Relaxed surfaces of Ti10O13 (C2/m)

Miller indices refer to the conventional cell with roughly a = 9.5 Å, b = 4.2 Å, c = 12.4 Å, beta = 94.4°. A slab's termination, or an adsorbate's site, needn't be the most stable one. Unless it was free, the lattice is the bulk crystal's, which may come from another functional.

A (010) slab with CO added as an adsorbate (CO53Ti40), relaxed in r2SCAN+U with the first 23 atoms held:
94
Lattice="9.4434 0 0 -1.028 12.4478 0 0 0 21.0082" pbc="T T F"
O 3.469 12.384 5.702
O 0.007 4.832 5.798
O 8.586 7.569 5.759
Ti -0.151 9.654 5.943
Ti 5.612 11.597 5.898
O 1.09 2.014 5.963
Ti 5.553 2.106 5.964
O 3.584 2.782 5.996
Ti 8.579 2.755 5.97
Ti 6.399 8.56 6.034
O 7.338 10.291 5.961
Ti 2.699 0.864 6.073
O 7.367 1.039 6.096
Ti 1.972 3.923 6.055
O 2.513 5.762 6.111
O 6.012 6.727 6.125
O 1.808 8.754 6.14
O 4.686 9.645 6.085
Ti 2.839 10.493 6.125
O 0.979 11.436 6.132
O 6.77 3.846 6.163
Ti 7.669 5.692 6.203
Ti 0.922 6.82 6.166
O 2.791 0.966 8.125
Ti 0.832 1.908 8.145
O 1.87 3.826 8.117
O 6.521 8.623 8.131
Ti 7.574 10.52 8.138
O 8.369 12.445 8.121
Ti 7.527 0.871 8.158
O 5.775 1.902 8.231
O 8.282 2.821 8.235
Ti 3.82 2.876 8.169
Ti 6.522 3.84 8.194
O 4.681 4.835 8.182
Ti 2.868 5.67 8.198
O 7.309 5.722 8.215
O 1.142 6.723 8.207
Ti 5.573 6.756 8.195
O 3.76 7.601 8.208
Ti 1.939 8.599 8.223
O 0.137 9.585 8.215
Ti 4.579 9.572 8.208
O 2.63 10.572 8.178
O 5.606 11.426 8.186
Ti 0.754 11.567 8.216
Ti 2.801 0.856 10.33
O 1.05 1.899 10.27
O 3.559 2.811 10.272
Ti 8.543 2.876 10.337
Ti 1.797 3.832 10.319
O -0.041 4.836 10.332
O 2.584 5.716 10.303
Ti 7.591 5.669 10.319
O 5.867 6.724 10.305
Ti 0.853 6.758 10.318
O 8.488 7.609 10.321
Ti 6.669 8.596 10.287
Ti -0.125 9.592 10.32
O 4.861 9.578 10.307
O 7.356 10.567 10.328
O 0.892 11.439 10.34
Ti 5.474 11.562 10.299
O 7.514 0.961 10.369
Ti 5.557 1.905 10.358
O 6.593 3.826 10.394
O 1.804 8.621 10.386
Ti 2.851 10.524 10.362
O 3.652 12.443 10.375
O 2.04 3.808 12.35
Ti 2.928 5.665 12.317
Ti 5.625 6.813 12.34
Ti 7.421 0.857 12.427
O 2.643 0.97 12.376
O 7.217 5.751 12.403
O 1.285 6.725 12.392
O 6.536 8.751 12.373
Ti 7.559 10.486 12.382
O 5.704 11.431 12.382
Ti 0.824 2.037 12.528
O 5.811 2.009 12.543
Ti 3.843 2.722 12.537
O 8.306 2.764 12.496
Ti 6.691 3.911 12.456
Ti 1.697 8.554 12.479
O 0.01 9.707 12.454
O 2.62 10.313 12.511
Ti 4.577 9.652 12.554
O 4.706 4.821 12.702
O 3.85 7.575 12.742
Ti 0.965 11.571 12.816
O 8.215 12.358 12.756
C 1.049 11.624 14.893
O 1.095 11.653 16.043

A (010) slab with CO added as an adsorbate (CO53Ti40), relaxed in r2SCAN+U with the first 23 atoms held:
94
Lattice="9.4434 0 0 -1.028 12.4478 0 0 0 21.0082" pbc="T T F"
O 3.469 12.384 5.702
O 0.007 4.832 5.798
O 8.586 7.569 5.759
Ti -0.151 9.654 5.943
Ti 5.612 11.597 5.898
O 1.09 2.014 5.963
Ti 5.553 2.106 5.964
O 3.584 2.782 5.996
Ti 8.579 2.755 5.97
Ti 6.399 8.56 6.034
O 7.338 10.291 5.961
Ti 2.699 0.864 6.073
O 7.367 1.039 6.096
Ti 1.972 3.923 6.055
O 2.513 5.762 6.111
O 6.012 6.727 6.125
O 1.808 8.754 6.14
O 4.686 9.645 6.085
Ti 2.839 10.493 6.125
O 0.979 11.436 6.132
O 6.77 3.846 6.163
Ti 7.669 5.692 6.203
Ti 0.922 6.82 6.166
O 2.794 0.964 8.134
Ti 0.834 1.905 8.147
O 1.868 3.824 8.115
O 6.518 8.624 8.126
Ti 7.577 10.519 8.139
O 8.374 12.441 8.126
Ti 7.528 0.871 8.156
O 5.774 1.901 8.227
O 8.283 2.819 8.235
Ti 3.82 2.878 8.164
Ti 6.522 3.839 8.191
O 4.681 4.835 8.178
Ti 2.867 5.668 8.197
O 7.309 5.72 8.212
O 1.143 6.722 8.205
Ti 5.573 6.754 8.192
O 3.761 7.6 8.205
Ti 1.945 8.596 8.224
O 0.14 9.587 8.218
Ti 4.577 9.572 8.203
O 2.627 10.576 8.181
O 5.609 11.424 8.179
Ti 0.759 11.565 8.225
Ti 2.819 0.872 10.348
O 1.056 1.892 10.274
O 3.56 2.825 10.264
Ti 8.541 2.872 10.339
Ti 1.786 3.834 10.318
O -0.044 4.832 10.328
O 2.583 5.713 10.298
Ti 7.588 5.666 10.317
O 5.863 6.719 10.301
Ti 0.852 6.754 10.318
O 8.48 7.597 10.308
Ti 6.657 8.593 10.289
Ti -0.134 9.562 10.313
O 4.862 9.576 10.297
O 7.356 10.556 10.321
Ti 5.475 11.56 10.291
O 7.504 0.964 10.357
Ti 5.55 1.908 10.35
O 6.59 3.821 10.387
O 1.805 8.616 10.379
Ti 2.861 10.518 10.363
O 0.886 11.443 10.4
O 3.653 12.443 10.371
O 2.029 3.807 12.346
Ti 2.93 5.663 12.312
Ti 5.635 6.816 12.34
Ti 7.394 0.866 12.415
O 2.663 0.988 12.418
Ti 6.68 3.913 12.448
O 7.221 5.751 12.397
O 1.291 6.718 12.388
O 6.543 8.742 12.357
Ti 7.579 10.518 12.377
O 5.705 11.427 12.364
Ti 0.813 2.027 12.533
O 5.791 2.011 12.535
Ti 3.829 2.718 12.514
O 8.295 2.775 12.499
Ti 1.732 8.55 12.477
O -0.007 9.657 12.465
O 2.656 10.271 12.485
Ti 4.598 9.647 12.561
O 4.709 4.815 12.693
O 3.857 7.567 12.743
Ti 0.868 11.554 12.655
O 8.16 12.415 12.727
C 1.132 11.848 14.834
O 1.343 12.108 15.926

A (010) slab with CO added as an adsorbate (CO53Ti40), relaxed in r2SCAN+U with the first 23 atoms held:
94
Lattice="9.4434 0 0 -1.028 12.4478 0 0 0 21.0082" pbc="T T F"
O 3.469 12.384 5.702
O 0.007 4.832 5.798
O 8.586 7.569 5.759
Ti -0.151 9.654 5.943
Ti 5.612 11.597 5.898
O 1.09 2.014 5.963
Ti 5.553 2.106 5.964
O 3.584 2.782 5.996
Ti 8.579 2.755 5.97
Ti 6.399 8.56 6.034
O 7.338 10.291 5.961
Ti 2.699 0.864 6.073
O 7.367 1.039 6.096
Ti 1.972 3.923 6.055
O 2.513 5.762 6.111
O 6.012 6.727 6.125
O 1.808 8.754 6.14
O 4.686 9.645 6.085
Ti 2.839 10.493 6.125
O 0.979 11.436 6.132
O 6.77 3.846 6.163
Ti 7.669 5.692 6.203
Ti 0.922 6.82 6.166
O 2.79 0.965 8.135
O 1.872 3.825 8.116
O 6.517 8.625 8.13
Ti 7.571 10.521 8.139
O 8.37 12.446 8.122
Ti 7.525 0.869 8.156
Ti 0.834 1.908 8.159
O 5.775 1.9 8.236
O 8.282 2.82 8.221
Ti 3.822 2.875 8.169
Ti 6.521 3.839 8.194
O 4.682 4.835 8.181
Ti 2.869 5.671 8.196
O 7.308 5.721 8.212
O 1.145 6.723 8.205
Ti 5.572 6.757 8.195
O 3.762 7.602 8.207
Ti 1.942 8.6 8.224
O 0.136 9.584 8.204
Ti 4.577 9.574 8.208
O 2.631 10.574 8.182
O 5.603 11.428 8.186
Ti 0.753 11.564 8.209
O 1.046 1.909 10.306
O 3.567 2.819 10.273
Ti 8.559 2.875 10.313
Ti 1.798 3.841 10.311
O -0.036 4.838 10.32
O 2.589 5.722 10.298
Ti 7.594 5.67 10.308
O 5.866 6.718 10.308
Ti 0.855 6.758 10.315
O 8.482 7.6 10.301
Ti 6.659 8.596 10.288
Ti -0.143 9.571 10.303
O 4.856 9.583 10.307
O 7.351 10.566 10.327
O 0.883 11.432 10.327
Ti 5.469 11.566 10.305
O 4.669 0.005 10.401
Ti 2.788 0.884 10.351
O 7.52 0.961 10.363
Ti 5.565 1.907 10.364
O 6.608 3.824 10.396
O 1.799 8.627 10.381
Ti 2.851 10.526 10.375
O 2.032 3.821 12.338
Ti 2.938 5.687 12.314
Ti 5.633 6.813 12.343
Ti 7.468 0.864 12.422
O 2.622 1.072 12.407
O 8.378 2.761 12.444
O 7.234 5.743 12.401
O 1.287 6.724 12.387
O 6.528 8.745 12.369
O -0.032 9.637 12.426
Ti 7.564 10.482 12.383
O 5.711 11.441 12.377
Ti 3.875 2.766 12.537
Ti 6.731 3.914 12.46
Ti 1.685 8.56 12.478
O 2.616 10.296 12.55
O 5.852 2.039 12.556
Ti 4.576 9.661 12.565
Ti 0.884 11.6 12.593
O 4.709 4.839 12.702
O 3.865 7.572 12.739
Ti 0.888 2.134 12.758
O 8.209 12.372 12.785
C 0.957 2.207 14.839
O 1.022 2.241 15.987

A (010) slab with CO added as an adsorbate (CO53Ti40), relaxed in r2SCAN+U with the first 23 atoms held:
94
Lattice="9.4434 0 0 -1.028 12.4478 0 0 0 21.0082" pbc="T T F"
O 3.469 12.384 5.702
O 0.007 4.832 5.798
O 8.586 7.569 5.759
Ti -0.151 9.654 5.943
Ti 5.612 11.597 5.898
O 1.09 2.014 5.963
Ti 5.553 2.106 5.964
O 3.584 2.782 5.996
Ti 8.579 2.755 5.97
Ti 6.399 8.56 6.034
O 7.338 10.291 5.961
Ti 2.699 0.864 6.073
O 7.367 1.039 6.096
Ti 1.972 3.923 6.055
O 2.513 5.762 6.111
O 6.012 6.727 6.125
O 1.808 8.754 6.14
O 4.686 9.645 6.085
Ti 2.839 10.493 6.125
O 0.979 11.436 6.132
O 6.77 3.846 6.163
Ti 7.669 5.692 6.203
Ti 0.922 6.82 6.166
O 2.792 0.965 8.133
Ti 0.833 1.906 8.147
O 1.869 3.826 8.116
O 6.518 8.624 8.136
Ti 7.573 10.519 8.141
O 8.368 12.444 8.122
Ti 7.526 0.87 8.161
O 5.776 1.902 8.236
O 8.282 2.82 8.239
Ti 3.82 2.877 8.168
Ti 6.522 3.839 8.195
O 4.681 4.836 8.179
Ti 2.867 5.671 8.194
O 7.307 5.721 8.213
O 1.141 6.723 8.204
Ti 5.572 6.757 8.194
O 3.759 7.602 8.206
Ti 1.938 8.598 8.219
O 0.136 9.583 8.204
Ti 4.581 9.573 8.221
O 2.631 10.57 8.173
O 5.605 11.427 8.185
Ti 0.751 11.565 8.208
Ti 2.81 0.876 10.348
O 1.056 1.901 10.275
O 3.563 2.827 10.27
Ti 8.544 2.875 10.34
Ti 1.798 3.841 10.316
O -0.042 4.838 10.33
O 2.583 5.724 10.291
Ti 7.59 5.674 10.315
O 5.864 6.722 10.304
Ti 0.847 6.764 10.316
O 8.474 7.606 10.316
Ti 6.636 8.604 10.297
Ti -0.134 9.571 10.308
O 4.839 9.58 10.349
Ti 2.868 10.526 10.349
O 7.356 10.562 10.332
O 0.898 11.431 10.32
Ti 5.471 11.559 10.298
O 4.676 0.002 10.384
O 7.516 0.962 10.376
Ti 5.559 1.908 10.364
O 6.596 3.826 10.397
O 1.808 8.626 10.368
O 2.04 3.842 12.348
Ti 2.939 5.685 12.296
Ti 5.636 6.822 12.343
Ti 7.425 0.861 12.433
O 2.659 1.045 12.413
O 7.234 5.759 12.4
O 1.303 6.737 12.385
O 6.51 8.773 12.386
O 0.006 9.652 12.43
Ti 7.593 10.494 12.389
O 5.703 11.42 12.36
O 5.819 2.015 12.545
Ti 0.838 2.097 12.544
Ti 3.861 2.764 12.536
O 8.311 2.772 12.511
Ti 6.706 3.922 12.461
Ti 1.752 8.563 12.454
O 2.69 10.299 12.483
Ti 0.937 11.593 12.609
O 4.717 4.849 12.706
O 3.873 7.617 12.675
Ti 4.636 9.692 12.77
O 8.2 12.38 12.797
C 4.676 9.815 14.844
O 4.706 9.892 15.992

A (010) slab with CO added as an adsorbate (CO53Ti40), relaxed in r2SCAN+U with the first 23 atoms held:
94
Lattice="9.4434 0 0 -1.028 12.4478 0 0 0 21.0082" pbc="T T F"
O 3.469 12.384 5.702
O 0.007 4.832 5.798
O 8.586 7.569 5.759
Ti -0.151 9.654 5.943
Ti 5.612 11.597 5.898
O 1.09 2.014 5.963
Ti 5.553 2.106 5.964
O 3.584 2.782 5.996
Ti 8.579 2.755 5.97
Ti 6.399 8.56 6.034
O 7.338 10.291 5.961
Ti 2.699 0.864 6.073
O 7.367 1.039 6.096
Ti 1.972 3.923 6.055
O 2.513 5.762 6.111
O 6.012 6.727 6.125
O 1.808 8.754 6.14
O 4.686 9.645 6.085
Ti 2.839 10.493 6.125
O 0.979 11.436 6.132
O 6.77 3.846 6.163
Ti 7.669 5.692 6.203
Ti 0.922 6.82 6.166
O 2.792 0.966 8.132
Ti 0.834 1.909 8.147
O 1.871 3.827 8.116
O 6.518 8.624 8.133
Ti 7.57 10.522 8.142
O 8.367 12.446 8.119
Ti 7.524 0.87 8.163
O 5.775 1.902 8.235
O 8.283 2.818 8.238
Ti 3.821 2.877 8.167
Ti 6.523 3.838 8.194
O 4.683 4.837 8.18
Ti 2.87 5.67 8.195
O 7.31 5.72 8.21
O 1.147 6.725 8.205
Ti 5.574 6.755 8.196
O 3.761 7.605 8.212
Ti 1.937 8.599 8.218
O 0.136 9.585 8.2
Ti 4.584 9.575 8.23
O 2.631 10.569 8.17
O 5.601 11.427 8.202
Ti 0.749 11.569 8.203
Ti 2.804 0.878 10.348
O 1.055 1.905 10.274
O 3.566 2.824 10.271
Ti 8.544 2.874 10.342
Ti 1.805 3.842 10.32
O -0.031 4.834 10.331
O 2.596 5.723 10.294
Ti 7.601 5.665 10.31
O 5.878 6.718 10.302
Ti 0.865 6.76 10.323
O 8.499 7.601 10.293
Ti 6.69 8.588 10.28
Ti -0.136 9.578 10.302
Ti 2.858 10.541 10.348
O 7.35 10.568 10.332
O 0.891 11.431 10.305
Ti 5.464 11.565 10.315
O 4.67 0.008 10.376
O 7.515 0.96 10.373
Ti 5.559 1.908 10.364
O 6.596 3.825 10.393
O 1.804 8.636 10.363
O 4.833 9.568 10.399
O 2.048 3.847 12.35
Ti 2.949 5.693 12.308
Ti 5.673 6.827 12.343
O 6.617 8.723 12.35
Ti 7.424 0.849 12.43
O 2.651 1.048 12.413
O 7.249 5.748 12.397
O 1.318 6.747 12.383
O 0 9.662 12.418
O 2.642 10.325 12.442
Ti 7.579 10.48 12.391
O 5.689 11.413 12.392
O 5.814 2.005 12.543
Ti 0.832 2.103 12.548
Ti 3.86 2.76 12.539
O 8.305 2.77 12.51
Ti 6.697 3.914 12.455
Ti 1.756 8.593 12.459
Ti 4.658 9.6 12.604
Ti 0.921 11.604 12.611
O 4.731 4.839 12.709
O 3.885 7.595 12.699
O 8.192 12.386 12.802
C 4.752 9.874 14.805
O 4.837 10.059 15.93

A (010) slab with CO added as an adsorbate (CO53Ti40), relaxed in r2SCAN+U with the first 23 atoms held:
94
Lattice="9.4434 0 0 -1.028 12.4478 0 0 0 21.0082" pbc="T T F"
O 3.469 12.384 5.702
O 0.007 4.832 5.798
O 8.586 7.569 5.759
Ti -0.151 9.654 5.943
Ti 5.612 11.597 5.898
O 1.09 2.014 5.963
Ti 5.553 2.106 5.964
O 3.584 2.782 5.996
Ti 8.579 2.755 5.97
Ti 6.399 8.56 6.034
O 7.338 10.291 5.961
Ti 2.699 0.864 6.073
O 7.367 1.039 6.096
Ti 1.972 3.923 6.055
O 2.513 5.762 6.111
O 6.012 6.727 6.125
O 1.808 8.754 6.14
O 4.686 9.645 6.085
Ti 2.839 10.493 6.125
O 0.979 11.436 6.132
O 6.77 3.846 6.163
Ti 7.669 5.692 6.203
Ti 0.922 6.82 6.166
O 2.792 0.965 8.125
Ti 0.832 1.907 8.144
O 1.87 3.826 8.117
O 6.52 8.623 8.131
Ti 7.574 10.52 8.138
O 8.369 12.444 8.121
Ti 7.527 0.872 8.158
O 5.775 1.902 8.231
O 8.281 2.821 8.236
Ti 3.819 2.876 8.169
Ti 6.521 3.84 8.194
O 4.68 4.836 8.182
Ti 2.867 5.67 8.198
O 7.308 5.722 8.215
O 1.142 6.723 8.207
Ti 5.572 6.756 8.194
O 3.76 7.6 8.208
Ti 1.939 8.598 8.224
O 0.137 9.585 8.215
Ti 4.579 9.572 8.208
O 2.63 10.572 8.178
O 5.607 11.427 8.186
Ti 0.754 11.567 8.215
Ti 2.801 0.856 10.329
O 1.05 1.9 10.268
O 3.558 2.812 10.272
Ti 8.542 2.876 10.336
Ti 1.795 3.832 10.319
O -0.043 4.837 10.331
O 2.582 5.716 10.303
Ti 7.589 5.668 10.319
O 5.865 6.724 10.305
Ti 0.851 6.758 10.317
O 8.486 7.609 10.321
Ti 6.666 8.595 10.287
Ti -0.125 9.591 10.32
O 4.86 9.577 10.306
O 7.354 10.565 10.329
O 0.892 11.44 10.34
Ti 5.474 11.561 10.3
O 7.512 0.961 10.369
Ti 5.555 1.906 10.358
O 6.591 3.826 10.394
O 1.805 8.621 10.387
Ti 2.851 10.523 10.365
O 3.652 12.442 10.375
O 2.033 3.806 12.349
Ti 2.923 5.662 12.317
Ti 5.621 6.811 12.339
Ti 7.42 0.856 12.426
O 2.642 0.97 12.373
O 7.213 5.748 12.403
O 1.282 6.724 12.393
O 6.534 8.751 12.374
Ti 7.559 10.485 12.382
O 5.705 11.431 12.382
Ti 0.821 2.034 12.529
O 5.81 2.01 12.544
Ti 3.838 2.722 12.535
O 8.305 2.762 12.495
Ti 6.688 3.909 12.457
Ti 1.698 8.551 12.479
O 0.009 9.707 12.454
O 2.619 10.31 12.515
Ti 4.576 9.652 12.557
O 4.701 4.819 12.701
O 3.848 7.574 12.741
Ti 0.963 11.572 12.814
O 8.214 12.358 12.753
C 1.009 11.656 14.89
O 1.018 11.714 16.04

A (010) slab with CO added as an adsorbate (CO53Ti40), relaxed in r2SCAN+U with the first 23 atoms held:
94
Lattice="9.4434 0 0 -1.028 12.4478 0 0 0 21.0082" pbc="T T F"
O 3.469 12.384 5.702
O 0.007 4.832 5.798
O 8.586 7.569 5.759
Ti -0.151 9.654 5.943
Ti 5.612 11.597 5.898
O 1.09 2.014 5.963
Ti 5.553 2.106 5.964
O 3.584 2.782 5.996
Ti 8.579 2.755 5.97
Ti 6.399 8.56 6.034
O 7.338 10.291 5.961
Ti 2.699 0.864 6.073
O 7.367 1.039 6.096
Ti 1.972 3.923 6.055
O 2.513 5.762 6.111
O 6.012 6.727 6.125
O 1.808 8.754 6.14
O 4.686 9.645 6.085
Ti 2.839 10.493 6.125
O 0.979 11.436 6.132
O 6.77 3.846 6.163
Ti 7.669 5.692 6.203
Ti 0.922 6.82 6.166
O 2.789 0.966 8.134
Ti 0.83 1.908 8.149
O 1.87 3.825 8.121
O 6.516 8.625 8.13
Ti 7.57 10.521 8.138
O 8.367 12.445 8.121
Ti 7.525 0.871 8.16
O 5.772 1.899 8.221
O 8.28 2.819 8.241
Ti 3.817 2.874 8.181
Ti 6.52 3.839 8.189
O 4.679 4.833 8.18
Ti 2.867 5.671 8.197
O 7.307 5.719 8.212
O 1.141 6.721 8.206
Ti 5.573 6.755 8.194
O 3.759 7.6 8.206
Ti 1.938 8.597 8.223
O 0.134 9.584 8.205
Ti 4.574 9.571 8.207
O 2.627 10.571 8.181
O 5.601 11.427 8.184
Ti 0.75 11.565 8.208
Ti 2.808 0.875 10.341
O 1.048 1.908 10.276
Ti 5.541 1.904 10.341
O 3.575 2.817 10.306
Ti 8.528 2.878 10.347
Ti 1.819 3.831 10.324
O -0.037 4.828 10.339
O 2.584 5.717 10.298
Ti 7.589 5.665 10.319
O 5.864 6.722 10.299
Ti 0.849 6.751 10.317
O 8.481 7.599 10.306
Ti 6.662 8.598 10.287
Ti -0.148 9.573 10.304
O 4.854 9.579 10.305
O 7.347 10.573 10.328
O 0.877 11.432 10.327
Ti 5.467 11.56 10.297
O 7.501 0.962 10.372
O 6.579 3.825 10.375
O 1.79 8.622 10.382
Ti 2.844 10.517 10.371
O 3.641 12.439 10.379
Ti 2.949 5.69 12.308
Ti 5.655 6.831 12.338
Ti 7.378 0.867 12.43
O 2.651 1.068 12.386
O 2.067 3.817 12.36
Ti 6.642 3.913 12.43
O 7.225 5.759 12.392
O 1.29 6.72 12.385
O 6.528 8.757 12.37
O -0.043 9.647 12.43
Ti 7.557 10.503 12.384
O 5.692 11.436 12.377
O 5.742 2.007 12.486
Ti 0.799 2.092 12.549
O 8.26 2.779 12.521
Ti 1.668 8.558 12.479
O 2.608 10.291 12.547
Ti 4.565 9.651 12.563
Ti 0.89 11.602 12.593
O 4.717 4.804 12.656
O 3.866 7.563 12.743
Ti 3.797 2.734 12.758
O 8.178 12.395 12.794
C 3.738 2.673 14.834
O 3.675 2.632 15.983

A (010) slab with H2O added as an adsorbate (H2O53Ti40), relaxed in r2SCAN+U with the first 23 atoms held:
95
Lattice="9.4434 0 0 -1.028 12.4478 0 0 0 21.0082" pbc="T T F"
O 3.469 12.384 5.702
O 0.007 4.832 5.798
O 8.586 7.569 5.759
Ti -0.151 9.654 5.943
Ti 5.612 11.597 5.898
O 1.09 2.014 5.963
Ti 5.553 2.106 5.964
O 3.584 2.782 5.996
Ti 8.579 2.755 5.97
Ti 6.399 8.56 6.034
O 7.338 10.291 5.961
Ti 2.699 0.864 6.073
O 7.367 1.039 6.096
Ti 1.972 3.923 6.055
O 2.513 5.762 6.111
O 6.012 6.727 6.125
O 1.808 8.754 6.14
O 4.686 9.645 6.085
Ti 2.839 10.493 6.125
O 0.979 11.436 6.132
O 6.77 3.846 6.163
Ti 7.669 5.692 6.203
Ti 0.922 6.82 6.166
O 2.79 0.968 8.137
Ti 0.83 1.907 8.149
O 1.868 3.826 8.125
O 6.517 8.622 8.136
Ti 7.566 10.521 8.141
O 8.364 12.446 8.12
Ti 7.521 0.868 8.163
O 5.771 1.901 8.232
O 8.281 2.817 8.242
Ti 3.817 2.874 8.173
Ti 6.521 3.839 8.191
O 4.678 4.834 8.184
Ti 2.867 5.673 8.203
O 7.307 5.719 8.21
O 1.144 6.725 8.2
Ti 5.573 6.754 8.197
O 3.761 7.601 8.21
Ti 1.94 8.601 8.218
O 0.134 9.587 8.201
Ti 4.58 9.573 8.218
O 2.633 10.572 8.173
O 5.598 11.427 8.199
Ti 0.749 11.57 8.2
O 1.054 1.915 10.283
O 3.556 2.819 10.286
Ti 8.539 2.88 10.346
Ti 1.808 3.848 10.311
O -0.026 4.83 10.327
O 2.592 5.732 10.305
Ti 7.6 5.668 10.315
O 5.874 6.717 10.313
Ti 0.852 6.769 10.316
O 8.483 7.619 10.298
Ti 6.666 8.591 10.292
Ti -0.136 9.597 10.3
O 4.841 9.563 10.338
O 7.344 10.568 10.337
O 0.892 11.44 10.284
Ti 5.461 11.559 10.32
O 4.663 0.002 10.389
Ti 2.794 0.864 10.35
O 7.514 0.962 10.374
Ti 5.557 1.902 10.361
O 6.593 3.823 10.378
O 1.802 8.634 10.365
Ti 2.85 10.533 10.36
Ti 2.945 5.672 12.324
Ti 7.432 0.855 12.431
O 2.622 1.011 12.444
O 2.087 3.886 12.393
Ti 6.675 3.907 12.434
O 7.284 5.772 12.385
O 1.239 6.751 12.356
Ti 5.699 6.791 12.362
O 6.571 8.741 12.385
O -0.008 9.718 12.449
Ti 7.553 10.497 12.389
O 5.708 11.43 12.398
O 5.811 1.966 12.538
Ti 0.828 2.115 12.546
O 8.31 2.787 12.513
Ti 1.651 8.559 12.459
O 2.603 10.292 12.494
Ti 3.876 2.724 12.552
Ti 4.602 9.595 12.578
O 4.829 4.747 12.724
Ti 0.945 11.587 12.743
O 3.851 7.432 12.79
O 8.223 12.392 12.792
O 4.315 9.626 14.856
H 3.949 8.747 15.011
H 3.577 10.242 14.968

A (010) slab with H2O added as an adsorbate (H2O53Ti40), relaxed in r2SCAN+U with the first 23 atoms held:
95
Lattice="9.4434 0 0 -1.028 12.4478 0 0 0 21.0082" pbc="T T F"
O 3.469 12.384 5.702
O 0.007 4.832 5.798
O 8.586 7.569 5.759
Ti -0.151 9.654 5.943
Ti 5.612 11.597 5.898
O 1.09 2.014 5.963
Ti 5.553 2.106 5.964
O 3.584 2.782 5.996
Ti 8.579 2.755 5.97
Ti 6.399 8.56 6.034
O 7.338 10.291 5.961
Ti 2.699 0.864 6.073
O 7.367 1.039 6.096
Ti 1.972 3.923 6.055
O 2.513 5.762 6.111
O 6.012 6.727 6.125
O 1.808 8.754 6.14
O 4.686 9.645 6.085
Ti 2.839 10.493 6.125
O 0.979 11.436 6.132
O 6.77 3.846 6.163
Ti 7.669 5.692 6.203
Ti 0.922 6.82 6.166
O 2.79 0.965 8.133
Ti 0.833 1.907 8.146
O 1.871 3.825 8.115
O 6.519 8.624 8.133
Ti 7.567 10.523 8.14
O 8.368 12.446 8.12
Ti 7.526 0.87 8.161
O 5.776 1.901 8.233
O 8.284 2.819 8.241
Ti 3.821 2.876 8.166
Ti 6.522 3.84 8.193
O 4.685 4.835 8.18
Ti 2.874 5.672 8.189
O 7.311 5.721 8.213
O 1.149 6.722 8.204
Ti 5.578 6.758 8.203
O 3.764 7.6 8.209
Ti 1.936 8.599 8.225
O 0.132 9.586 8.203
Ti 4.578 9.572 8.212
O 2.628 10.572 8.179
O 5.599 11.429 8.189
Ti 0.752 11.565 8.206
Ti 2.808 0.873 10.346
O 1.055 1.912 10.273
O 3.568 2.819 10.268
Ti 8.542 2.88 10.345
Ti 1.811 3.844 10.309
O -0.02 4.834 10.332
O 2.616 5.719 10.287
Ti 7.611 5.672 10.312
O 5.881 6.716 10.325
Ti 0.874 6.773 10.325
O 8.499 7.604 10.304
Ti 6.673 8.6 10.292
Ti -0.156 9.58 10.304
O 4.851 9.573 10.32
O 7.346 10.584 10.334
O 0.875 11.431 10.321
Ti 5.467 11.563 10.306
O 7.517 0.965 10.375
Ti 5.559 1.9 10.36
O 6.596 3.827 10.386
O 1.774 8.641 10.366
Ti 2.839 10.51 10.373
O 3.64 12.441 10.387
O 2.089 3.873 12.345
Ti 3.015 5.695 12.269
O 1.361 6.74 12.349
Ti 7.43 0.867 12.434
O 2.646 1.057 12.408
Ti 6.698 3.916 12.439
O 7.297 5.767 12.4
Ti 5.73 6.819 12.374
O 6.553 8.759 12.384
O -0.057 9.669 12.423
Ti 7.551 10.51 12.389
O 5.688 11.438 12.387
O 5.817 1.996 12.54
Ti 0.846 2.138 12.541
Ti 3.878 2.75 12.547
O 8.314 2.795 12.519
O 2.618 10.291 12.525
Ti 1.626 8.593 12.572
Ti 4.579 9.646 12.572
Ti 0.89 11.613 12.598
O 4.799 4.802 12.725
O 8.189 12.399 12.81
O 3.942 7.508 12.927
H 2.981 7.783 14.308
O 2.156 8.187 14.712
H 1.643 7.461 15.079
